Relaxed structures: MgSe/MgS0.25Se0.4375Te0.3125 on MgSe(001)

Each layer is strained to the substrate's lattice, and an alloy is one quasirandom cell.

Bulk MgS0.25Se0.4375Te0.3125, strained in its (001) plane (16 Mg, 4 S, 7 Se and 5 Te atoms), relaxed in r2SCAN+rVV10:
32
Lattice="8.3919 0 0 0 8.3919 0 0 0 12.2457" pbc="T T T"
Mg 8.385 0.08 0.747
Mg 0.039 4.129 0.777
Mg 4.171 0.165 0.89
Mg 4.139 4.002 0.925
Se 2.034 0.028 2.285
Se 6.332 0.03 2.267
S 2.041 4.162 2.269
Se 6.339 4.165 2.269
Mg 6.471 2.097 3.748
Mg 1.928 2.153 3.713
Mg 2.07 6.237 3.688
Mg 6.296 6.295 3.715
S 0.007 2.08 5.237
Te 4.197 2.072 5.248
Se 4.19 6.33 5.198
Se 8.381 6.312 5.232
Mg 8.381 4.12 6.606
Mg 8.322 0.082 6.71
Mg 4.211 4.328 6.776
Mg 4.332 8.272 6.904
Te 2.071 0.045 8.438
Se 6.376 0.059 8.442
Te 2.049 4.147 8.429
Te 6.347 4.143 8.444
Mg 6.416 6.399 9.964
Mg 1.956 6.291 10.093
Mg 6.294 2.005 10.192
Mg 2.115 2.098 10.273
S 4.213 2.088 11.614
S 8.387 2.102 11.586
Te 4.217 6.278 11.617
Se 8.349 6.3 11.635

A superlattice of the two layers (48 Mg, 6 S, 36 Se and 6 Te atoms), relaxed in r2SCAN:
96
Lattice="8.3919 0 0 0 8.3919 0 0 0 36.145" pbc="T T T"
Mg 0.019 0.035 0.587
Mg 0.004 4.156 0.62
Mg 4.18 8.266 0.734
Mg 4.191 4.315 0.764
Se 6.334 8.373 2.14
Se 2.058 4.212 2.185
Se 6.332 4.212 2.173
Se 2.059 8.372 2.172
Mg 2.094 2.093 3.649
Mg 6.297 2.088 3.635
Mg 2.063 6.295 3.685
Mg 6.328 6.302 3.67
Se 4.199 2.095 5.132
Se 8.388 2.095 5.145
Se 4.199 6.296 5.132
Se 8.387 6.295 5.196
Mg 4.196 0 6.632
Mg 4.196 4.195 6.629
Mg 8.391 0.013 6.657
Mg 8.39 4.181 6.654
Se 2.104 0.003 8.134
Se 6.286 0.003 8.134
Se 2.104 4.193 8.134
Se 6.286 4.193 8.134
Mg 2.099 2.097 9.631
Mg 6.291 2.097 9.627
Mg 2.097 6.295 9.625
Mg 6.292 6.295 9.622
Se 4.197 2.094 11.116
Se 8.388 2.095 11.12
Se 4.197 6.299 11.115
Se 8.388 6.299 11.117
Mg 4.204 0.002 12.612
Mg 8.382 0 12.621
Mg 4.198 4.195 12.597
Mg 8.387 4.198 12.606
Se 2.102 0.004 14.095
Se 6.287 0.004 14.129
Se 2.102 4.194 14.082
Se 6.287 4.194 14.096
Mg 2.103 2.104 15.581
Mg 6.286 2.116 15.613
Mg 2.118 6.291 15.57
Mg 6.27 6.277 15.604
Se 0.014 6.273 17.034
Se 0.014 2.123 17.082
Se 4.178 2.122 17.104
Se 4.178 6.271 17.109
Mg 0.006 8.37 18.496
Mg 4.184 0.007 18.566
Mg 0.074 4.225 18.578
Mg 4.117 4.189 18.648
Se 6.323 4.219 20.01
Se 2.064 8.375 20.021
Se 6.322 8.373 19.998
S 2.063 4.218 20.06
Mg 1.938 2.143 21.428
Mg 6.45 2.097 21.444
Mg 2.079 6.256 21.503
Mg 6.305 6.299 21.521
Te 4.197 2.074 22.992
S 8.386 2.083 22.95
Se 4.197 6.329 23.006
Se 8.385 6.317 23.032
Mg 8.381 4.102 24.376
Mg 8.3 0.106 24.476
Mg 4.192 4.309 24.562
Mg 4.312 8.293 24.681
Te 2.049 0.054 26.214
Se 6.361 0.068 26.222
Te 2.037 4.128 26.218
Te 6.344 4.141 26.222
Mg 6.431 6.404 27.745
Mg 1.966 6.29 27.859
Mg 6.288 2.009 27.985
Mg 2.105 2.085 28.079
S 4.211 2.09 29.418
S 8.376 2.088 29.393
Te 4.225 6.292 29.405
Se 8.362 6.297 29.418
Mg 8.39 0.061 30.806
Mg 0.034 4.128 30.819
Mg 4.197 0.171 30.952
Mg 4.15 4.016 30.97
Se 2.044 0.033 32.347
S 2.039 4.155 32.293
Se 6.344 4.156 32.336
Se 6.347 0.03 32.358
Mg 2.081 6.213 33.717
Mg 1.9 2.173 33.77
Mg 6.304 6.282 33.8
Mg 6.486 2.101 33.853
Te 4.17 2.109 35.307
Se 0.021 6.274 35.279
Se 4.171 6.276 35.255
S 0.022 2.111 35.356
